Relaxed structures from a DFT study of the Al vacancy at the threading edge (a-type) dislocation in AlN (P63mc)

They can include metastable forms and reference structures, such as a clean host or a free molecule. Learned potentials proposed many of the starting structures, and made any amorphous part.

The defect in the dipole's cell (Al339N340, charge -3), relaxed in r2SCAN:
679
Lattice="26.4386 0 -0.0002 1.6211 26.9622 -0.0001 0 0 9.9566" pbc="T T T"
Al 27.213 21.982 0.013
N 9.01 9.065 1.833
N 22.3 16.319 1.813
N 25.117 16.336 1.813
N 21.129 19.217 1.799
N 26.293 19.258 1.812
N 23.712 21.812 1.836
N 18.868 0.238 1.898
N 22.143 0.173 1.896
N 25.426 0.228 1.897
N 2.318 0.384 1.898
N 15.562 0.4 1.9
N 5.651 0.563 1.9
N 12.246 0.583 1.902
N 8.954 0.658 1.903
N 20.537 2.842 1.898
N 23.773 2.829 1.897
N 0.599 2.904 1.899
N 17.285 2.94 1.901
N 3.914 3.065 1.902
N 13.988 3.111 1.903
N 7.279 3.282 1.905
N 10.635 3.313 1.907
N 18.988 5.545 1.898
N 22.17 5.484 1.895
N 25.358 5.503 1.897
N 2.141 5.61 1.902
N 15.78 5.681 1.905
N 5.43 5.822 1.911
N 12.497 5.898 1.914
N 8.997 6.25 1.938
N 20.664 8.202 1.888
N 23.729 8.168 1.886
N 26.788 8.239 1.887
N 17.627 8.329 1.89
N 3.356 8.418 1.886
N 14.648 8.52 1.888
N 6.242 8.71 1.868
N 11.789 8.796 1.865
N 22.215 10.879 1.874
N 25.204 10.898 1.874
N 19.245 11.003 1.88
N 1.72 11.069 1.878
N 16.31 11.203 1.885
N 4.622 11.337 1.879
N 13.407 11.428 1.881
N 7.511 11.611 1.868
N 10.505 11.642 1.868
N 23.707 13.558 1.852
N 20.779 13.664 1.862
N 26.63 13.71 1.863
N 17.867 13.893 1.878
N 3.089 13.991 1.876
N 14.947 14.097 1.883
N 6.014 14.223 1.877
N 9.009 14.316 1.878
N 12.009 14.271 1.88
N 1.547 16.648 1.868
N 19.427 16.574 1.864
N 16.499 16.776 1.879
N 4.491 16.863 1.876
N 13.534 16.926 1.883
N 7.492 16.979 1.881
N 10.522 16.999 1.884
N 18.164 19.439 1.874
N 2.857 19.494 1.87
N 5.904 19.616 1.881
N 15.146 19.573 1.884
N 8.99 19.674 1.886
N 12.079 19.658 1.887
N 20.257 21.937 1.894
N 27.324 21.999 1.875
N 16.963 22.148 1.889
N 4.134 22.179 1.884
N 7.356 22.292 1.89
N 10.554 22.325 1.892
N 13.747 22.275 1.892
N 22.094 24.494 1.898
N 25.419 24.493 1.894
N 2.345 24.681 1.894
N 18.758 24.66 1.897
N 5.664 24.846 1.893
N 15.453 24.843 1.896
N 8.94 24.951 1.896
N 12.19 24.951 1.897
Al 23.714 15.336 2.437
Al 20.804 15.465 2.45
Al 19.595 18.387 2.434
Al 1.41 18.467 2.437
Al 2.509 21.26 2.449
Al 23.755 23.582 2.444
Al 18.897 2.033 2.477
Al 22.152 1.968 2.476
Al 25.413 2.02 2.476
Al 2.28 2.171 2.479
Al 15.61 2.193 2.479
Al 5.622 2.361 2.48
Al 12.284 2.387 2.479
Al 8.96 2.471 2.479
Al 20.567 4.636 2.481
Al 23.766 4.621 2.481
Al 0.548 4.695 2.482
Al 17.358 4.734 2.483
Al 3.817 4.851 2.486
Al 14.101 4.902 2.486
Al 7.161 5.066 2.512
Al 10.735 5.112 2.501
Al 19.108 7.343 2.486
Al 22.188 7.28 2.483
Al 25.28 7.299 2.484
Al 1.915 7.403 2.488
Al 16.064 7.476 2.489
Al 4.924 7.593 2.492
Al 13.088 7.665 2.492
Al 7.773 7.908 2.498
Al 10.286 7.964 2.506
Al 20.7 10.001 2.481
Al 23.716 9.964 2.479
Al 26.727 10.038 2.481
Al 17.721 10.135 2.484
Al 3.251 10.222 2.483
Al 14.783 10.326 2.485
Al 6.153 10.498 2.482
Al 11.885 10.571 2.484
Al 9.015 10.767 2.483
Al 22.22 12.67 2.471
Al 25.205 12.69 2.471
Al 19.269 12.808 2.475
Al 1.71 12.873 2.475
Al 16.352 13.015 2.48
Al 4.612 13.139 2.479
Al 13.431 13.221 2.484
Al 7.528 13.37 2.485
Al 10.499 13.397 2.487
Al 26.626 15.509 2.452
Al 17.916 15.707 2.472
Al 3.069 15.801 2.472
Al 14.982 15.898 2.48
Al 6.01 16.006 2.48
Al 9.008 16.092 2.484
Al 12.014 16.05 2.484
Al 22.366 18.061 2.475
Al 25.083 18.063 2.482
Al 16.628 18.577 2.473
Al 4.396 18.655 2.472
Al 13.597 18.715 2.478
Al 7.452 18.764 2.478
Al 10.53 18.783 2.48
Al 22.112 20.75 2.48
Al 25.191 20.684 2.513
Al 18.574 21.2 2.452
Al 5.76 21.397 2.467
Al 12.14 21.444 2.474
Al 15.33 21.355 2.468
Al 8.958 21.46 2.474
Al 20.4 23.701 2.457
Al 27.132 23.724 2.451
Al 17.074 23.927 2.467
Al 4.027 23.954 2.462
Al 7.316 24.077 2.471
Al 10.563 24.114 2.474
Al 13.803 24.063 2.472
Al 22.118 26.292 2.468
Al 25.411 26.29 2.466
Al 18.812 26.445 2.472
Al 2.296 26.454 2.472
Al 5.63 26.633 2.473
Al 15.497 26.634 2.474
Al 8.936 26.748 2.475
Al 12.208 26.75 2.475
N 23.717 19.324 2.736
N 9.02 10.735 4.341
N 23.721 15.265 4.311
N 20.74 15.367 4.327
N 26.694 15.413 4.332
N 22.186 17.866 4.312
N 25.256 17.893 4.325
N 1.478 18.43 4.334
N 19.526 18.355 4.33
N 22.152 1.998 4.387
N 18.893 2.061 4.388
N 25.418 2.051 4.387
N 2.287 2.204 4.389
N 15.603 2.223 4.391
N 5.632 2.393 4.395
N 12.278 2.415 4.396
N 8.961 2.497 4.396
N 20.567 4.65 4.385
N 23.767 4.637 4.384
N 0.548 4.713 4.386
N 17.359 4.748 4.388
N 3.818 4.873 4.392
N 14.104 4.92 4.394
N 7.192 5.107 4.399
N 10.728 5.137 4.401
N 19.11 7.335 4.378
N 22.187 7.276 4.376
N 25.278 7.294 4.376
N 1.907 7.393 4.376
N 16.078 7.461 4.378
N 4.9 7.567 4.371
N 13.121 7.634 4.373
N 7.741 7.826 4.354
N 10.314 7.862 4.356
N 23.717 9.943 4.367
N 20.692 9.977 4.369
N 26.738 10.013 4.369
N 17.708 10.105 4.373
N 3.268 10.191 4.371
N 14.776 10.299 4.375
N 6.164 10.466 4.366
N 11.882 10.537 4.365
N 22.209 12.628 4.354
N 25.222 12.647 4.354
N 1.75 12.821 4.362
N 19.235 12.757 4.361
N 16.329 12.983 4.372
N 4.64 13.107 4.368
N 13.415 13.194 4.372
N 7.544 13.345 4.362
N 10.495 13.374 4.363
N 17.884 15.672 4.363
N 3.105 15.766 4.362
N 14.961 15.873 4.373
N 6.033 15.986 4.367
N 12.004 16.034 4.372
N 9.014 16.078 4.37
N 4.427 18.642 4.367
N 16.597 18.558 4.37
N 13.584 18.708 4.376
N 7.464 18.76 4.374
N 10.529 18.78 4.376
N 21.884 20.934 4.428
N 25.57 20.965 4.417
N 18.542 21.21 4.384
N 2.527 21.267 4.381
N 5.767 21.412 4.379
N 15.319 21.366 4.382
N 8.961 21.472 4.381
N 12.137 21.455 4.382
N 23.754 23.603 4.385
N 20.386 23.773 4.379
N 27.131 23.801 4.374
N 4.04 23.991 4.379
N 17.061 23.962 4.383
N 7.324 24.104 4.383
N 10.564 24.136 4.384
N 13.796 24.087 4.385
N 22.117 26.329 4.387
N 25.41 26.333 4.384
N 2.304 26.494 4.386
N 18.802 26.486 4.388
N 5.641 26.67 4.388
N 15.487 26.667 4.389
N 8.941 26.776 4.389
N 12.206 26.776 4.389
Al 23.709 18.787 4.691
Al 5.418 5.83 4.948
Al 12.517 5.903 4.945
Al 9.006 6.309 4.871
Al 1.539 16.634 4.945
Al 19.441 16.562 4.945
Al 20.294 21.951 4.948
Al 27.202 21.979 4.92
Al 25.415 24.496 4.95
Al 18.872 0.248 4.961
Al 22.144 0.183 4.96
Al 25.424 0.24 4.96
Al 2.31 0.401 4.963
Al 15.567 0.415 4.963
Al 5.648 0.582 4.963
Al 12.249 0.598 4.963
Al 8.954 0.673 4.963
Al 23.774 2.842 4.965
Al 0.596 2.921 4.964
Al 20.539 2.853 4.965
Al 17.29 2.953 4.965
Al 3.91 3.086 4.964
Al 13.993 3.127 4.963
Al 7.278 3.309 4.958
Al 10.636 3.331 4.958
Al 22.172 5.492 4.967
Al 25.354 5.513 4.966
Al 2.129 5.621 4.963
Al 18.996 5.552 4.966
Al 15.796 5.686 4.962
Al 20.666 8.202 4.969
Al 23.728 8.171 4.969
Al 26.784 8.238 4.97
Al 17.634 8.32 4.971
Al 3.35 8.407 4.971
Al 14.66 8.504 4.972
Al 6.243 8.681 4.965
Al 11.786 8.757 4.966
Al 9.013 9.008 4.954
Al 22.214 10.873 4.968
Al 25.209 10.893 4.968
Al 19.238 10.988 4.969
Al 1.731 11.053 4.97
Al 16.308 11.188 4.97
Al 4.63 11.321 4.968
Al 13.401 11.408 4.972
Al 7.522 11.586 4.97
Al 10.498 11.617 4.972
Al 23.711 13.543 4.958
Al 20.759 13.634 4.963
Al 26.656 13.679 4.965
Al 17.864 13.88 4.963
Al 3.099 13.978 4.962
Al 14.942 14.081 4.971
Al 6.023 14.209 4.97
Al 9.009 14.306 4.972
Al 12.002 14.256 4.974
Al 22.262 16.198 4.962
Al 25.162 16.224 4.974
Al 16.504 16.761 4.968
Al 4.488 16.853 4.967
Al 13.535 16.916 4.973
Al 7.49 16.974 4.972
Al 10.52 16.993 4.973
Al 21.109 19.166 4.993
Al 26.322 19.209 4.996
Al 18.182 19.418 4.967
Al 2.838 19.48 4.965
Al 5.891 19.617 4.968
Al 15.156 19.566 4.971
Al 8.985 19.677 4.971
Al 12.082 19.658 4.972
Al 23.752 21.759 5.04
Al 4.096 22.189 4.958
Al 16.987 22.155 4.962
Al 7.343 22.303 4.965
Al 10.553 22.335 4.967
Al 13.757 22.283 4.966
Al 22.1 24.49 4.952
Al 2.32 24.677 4.954
Al 18.773 24.667 4.958
Al 5.652 24.861 4.961
Al 15.462 24.855 4.963
Al 8.937 24.966 4.964
Al 12.193 24.964 4.964
N 23.692 18.996 6.518
N 6.242 8.709 6.846
N 11.789 8.796 6.844
N 9.01 9.064 6.812
N 7.511 11.61 6.846
N 10.505 11.642 6.847
N 23.708 13.554 6.829
N 20.767 13.655 6.843
N 26.639 13.705 6.845
N 22.275 16.251 6.796
N 25.135 16.292 6.809
N 1.554 16.642 6.841
N 19.419 16.57 6.841
N 21.03 19.249 6.839
N 26.384 19.296 6.842
N 2.862 19.481 6.85
N 27.242 21.99 6.838
N 18.867 0.239 6.876
N 22.142 0.175 6.874
N 25.427 0.228 6.874
N 2.316 0.38 6.876
N 15.562 0.4 6.878
N 5.65 0.561 6.879
N 12.246 0.583 6.88
N 8.953 0.658 6.881
N 20.536 2.842 6.876
N 23.774 2.829 6.875
N 0.599 2.903 6.877
N 17.285 2.94 6.879
N 3.914 3.063 6.88
N 13.988 3.11 6.881
N 7.279 3.282 6.884
N 10.634 3.313 6.885
N 18.987 5.545 6.877
N 22.17 5.483 6.874
N 25.359 5.503 6.875
N 2.141 5.609 6.88
N 15.78 5.68 6.883
N 5.43 5.821 6.889
N 12.497 5.898 6.892
N 8.997 6.25 6.917
N 20.663 8.201 6.866
N 23.729 8.168 6.864
N 26.788 8.238 6.865
N 17.626 8.327 6.869
N 3.357 8.417 6.865
N 14.648 8.519 6.867
N 22.214 10.877 6.852
N 25.205 10.897 6.852
N 19.242 10.998 6.859
N 1.722 11.066 6.857
N 16.309 11.202 6.863
N 4.623 11.335 6.857
N 13.406 11.428 6.859
N 17.863 13.889 6.856
N 3.093 13.987 6.854
N 14.945 14.096 6.861
N 6.016 14.222 6.855
N 9.009 14.316 6.857
N 12.008 14.271 6.858
N 16.493 16.774 6.858
N 4.494 16.861 6.855
N 13.532 16.926 6.862
N 7.493 16.979 6.86
N 10.521 16.999 6.862
N 18.147 19.427 6.854
N 5.905 19.616 6.859
N 15.138 19.573 6.862
N 8.989 19.675 6.864
N 12.077 19.658 6.865
N 23.76 21.812 6.922
N 20.262 21.959 6.856
N 16.965 22.148 6.867
N 4.118 22.176 6.861
N 7.352 22.291 6.868
N 10.553 22.325 6.87
N 13.747 22.275 6.87
N 22.092 24.497 6.871
N 25.42 24.503 6.869
N 2.336 24.667 6.867
N 18.757 24.66 6.872
N 5.661 24.843 6.871
N 15.453 24.842 6.874
N 8.939 24.951 6.874
N 12.19 24.951 6.875
Al 22.219 12.671 7.45
Al 23.714 15.337 7.446
Al 22.381 18.066 7.378
Al 25.033 18.12 7.395
Al 21.913 20.88 7.393
Al 25.614 20.957 7.411
Al 2.503 21.244 7.425
Al 18.567 21.189 7.431
Al 5.755 21.396 7.445
Al 15.329 21.354 7.447
Al 20.394 23.724 7.445
Al 27.129 23.751 7.439
Al 17.073 23.927 7.447
Al 4.026 23.951 7.445
Al 7.315 24.077 7.45
Al 22.117 26.296 7.448
Al 25.411 26.298 7.448
Al 2.295 26.45 7.45
Al 18.896 2.034 7.456
Al 22.152 1.97 7.455
Al 25.414 2.02 7.455
Al 2.279 2.168 7.457
Al 15.609 2.193 7.457
Al 5.621 2.36 7.458
Al 12.284 2.387 7.458
Al 8.96 2.471 7.458
Al 20.567 4.636 7.46
Al 23.767 4.621 7.459
Al 0.548 4.694 7.461
Al 17.358 4.734 7.461
Al 3.816 4.85 7.464
Al 14.101 4.901 7.464
Al 7.161 5.065 7.49
Al 10.735 5.112 7.479
Al 19.108 7.343 7.464
Al 22.188 7.28 7.462
Al 25.28 7.298 7.462
Al 1.915 7.403 7.466
Al 16.064 7.476 7.468
Al 4.924 7.592 7.471
Al 13.088 7.664 7.47
Al 7.773 7.907 7.477
Al 10.286 7.963 7.484
Al 20.7 10 7.46
Al 23.716 9.965 7.458
Al 26.728 10.037 7.461
Al 17.719 10.132 7.463
Al 3.252 10.22 7.463
Al 14.782 10.325 7.464
Al 6.154 10.497 7.46
Al 11.885 10.571 7.463
Al 9.015 10.767 7.461
Al 25.206 12.691 7.451
Al 19.263 12.801 7.458
Al 1.714 12.87 7.458
Al 16.348 13.013 7.459
Al 4.615 13.137 7.458
Al 13.429 13.22 7.462
Al 7.529 13.369 7.464
Al 10.499 13.397 7.465
Al 20.791 15.456 7.46
Al 26.632 15.511 7.463
Al 17.91 15.703 7.452
Al 3.072 15.796 7.451
Al 14.978 15.897 7.46
Al 6.013 16.005 7.46
Al 9.008 16.092 7.463
Al 12.012 16.05 7.463
Al 1.429 18.439 7.481
Al 19.566 18.368 7.48
Al 16.616 18.574 7.457
Al 4.403 18.652 7.455
Al 13.593 18.715 7.458
Al 7.453 18.764 7.457
Al 10.529 18.784 7.459
Al 12.139 21.444 7.453
Al 8.957 21.46 7.452
Al 23.756 23.611 7.451
Al 10.563 24.114 7.452
Al 13.803 24.063 7.451
Al 18.81 26.447 7.451
Al 5.63 26.631 7.452
Al 15.496 26.634 7.453
Al 8.936 26.747 7.453
Al 12.208 26.749 7.453
N 22.319 17.932 9.17
N 25.133 17.982 9.188
N 4.899 7.568 9.35
N 7.741 7.827 9.332
N 10.314 7.862 9.334
N 23.717 9.943 9.346
N 20.693 9.978 9.348
N 26.737 10.014 9.347
N 6.162 10.467 9.344
N 11.883 10.538 9.343
N 9.019 10.736 9.32
N 22.212 12.629 9.332
N 25.219 12.649 9.333
N 1.74 12.832 9.344
N 19.244 12.765 9.344
N 4.635 13.11 9.347
N 7.543 13.346 9.341
N 10.495 13.375 9.342
N 23.721 15.265 9.309
N 20.764 15.39 9.333
N 26.669 15.441 9.336
N 17.895 15.677 9.343
N 3.093 15.773 9.342
N 6.028 15.988 9.347
N 9.013 16.079 9.349
N 4.418 18.646 9.349
N 21.885 20.988 9.33
N 25.617 21.039 9.341
N 2.53 21.276 9.339
N 22.152 1.999 9.365
N 18.892 2.062 9.366
N 25.419 2.052 9.365
N 2.287 2.204 9.367
N 15.603 2.223 9.369
N 5.632 2.394 9.373
N 12.278 2.416 9.374
N 8.961 2.497 9.374
N 23.767 4.637 9.363
N 0.548 4.713 9.365
N 17.359 4.749 9.366
N 20.567 4.65 9.363
N 3.818 4.874 9.37
N 14.104 4.921 9.372
N 7.192 5.107 9.377
N 10.728 5.138 9.379
N 19.11 7.336 9.356
N 22.187 7.276 9.355
N 25.278 7.295 9.354
N 1.907 7.394 9.354
N 16.078 7.462 9.356
N 13.121 7.635 9.351
N 17.71 10.108 9.352
N 3.265 10.194 9.35
N 14.777 10.3 9.354
N 16.333 12.985 9.351
N 13.416 13.195 9.351
N 14.966 15.875 9.352
N 12.006 16.035 9.351
N 1.45 18.442 9.355
N 19.563 18.366 9.353
N 16.61 18.563 9.353
N 13.588 18.708 9.356
N 7.462 18.761 9.353
N 10.53 18.781 9.355
N 18.546 21.218 9.353
N 5.767 21.413 9.355
N 15.321 21.367 9.36
N 8.962 21.472 9.359
N 12.138 21.455 9.36
N 23.755 23.638 9.364
N 20.384 23.776 9.363
N 27.139 23.807 9.353
N 4.041 23.993 9.358
N 17.061 23.963 9.361
N 7.324 24.105 9.361
N 10.564 24.136 9.363
N 13.796 24.087 9.363
N 22.115 26.334 9.365
N 25.413 26.337 9.365
N 2.306 26.495 9.362
N 18.8 26.486 9.366
N 5.642 26.67 9.365
N 15.487 26.668 9.367
N 8.942 26.776 9.367
N 12.206 26.776 9.368
Al 9.006 6.309 9.85
Al 18.871 0.248 9.94
Al 22.145 0.182 9.939
Al 25.426 0.24 9.938
Al 2.311 0.401 9.941
Al 15.567 0.415 9.942
Al 5.649 0.583 9.941
Al 12.249 0.598 9.941
Al 8.954 0.673 9.941
Al 23.774 2.841 9.943
Al 0.597 2.922 9.943
Al 20.539 2.853 9.944
Al 17.29 2.954 9.943
Al 3.91 3.086 9.942
Al 13.993 3.127 9.942
Al 7.278 3.309 9.936
Al 10.636 3.331 9.936
Al 22.172 5.492 9.945
Al 25.354 5.514 9.944
Al 2.129 5.622 9.941
Al 18.996 5.552 9.944
Al 15.796 5.687 9.941
Al 5.418 5.83 9.927
Al 12.517 5.903 9.923
Al 20.666 8.203 9.947
Al 23.728 8.171 9.947
Al 26.784 8.24 9.948
Al 17.634 8.322 9.949
Al 3.348 8.409 9.95
Al 6.242 8.683 9.943
Al 11.786 8.758 9.944
Al 9.013 9.008 9.932
Al 22.215 10.877 9.944
Al 25.208 10.896 9.945
Al 19.242 10.994 9.947
Al 1.726 11.06 9.947
Al 16.309 11.19 9.949
Al 4.628 11.323 9.947
Al 7.521 11.587 9.949
Al 23.711 13.556 9.934
Al 20.774 13.651 9.938
Al 26.639 13.701 9.939
Al 17.87 13.886 9.941
Al 3.092 13.985 9.941
Al 14.944 14.082 9.949
Al 6.02 14.211 9.948
Al 22.306 16.32 9.879
Al 25.113 16.358 9.877
Al 19.46 16.576 9.927
Al 1.52 16.651 9.929
Al 16.514 16.765 9.945
Al 4.479 16.857 9.944
Al 7.487 16.974 9.95
Al 21.298 19.176 9.877
Al 26.158 19.228 9.89
Al 18.211 19.427 9.945
Al 2.817 19.492 9.943
Al 5.886 19.618 9.947
Al 15.164 19.567 9.949
Al 8.984 19.677 9.949
Al 23.747 21.735 9.875
Al 4.094 22.189 9.936
Al 16.991 22.154 9.939
Al 7.343 22.303 9.942
Al 10.554 22.334 9.945
Al 13.758 22.282 9.944
Al 22.101 24.492 9.936
Al 25.417 24.495 9.934
Al 2.321 24.679 9.941
Al 18.774 24.666 9.941
Al 5.653 24.862 9.94
Al 15.462 24.855 9.941
Al 8.937 24.966 9.942
Al 12.193 24.964 9.943
Al 14.66 8.504 9.951
Al 13.402 11.408 9.951
Al 10.498 11.617 9.95
Al 9.008 14.306 9.951
Al 12.002 14.256 9.952
Al 13.538 16.916 9.952
Al 10.52 16.993 9.952
Al 12.084 19.658 9.95
Al 20.31 21.942 9.953
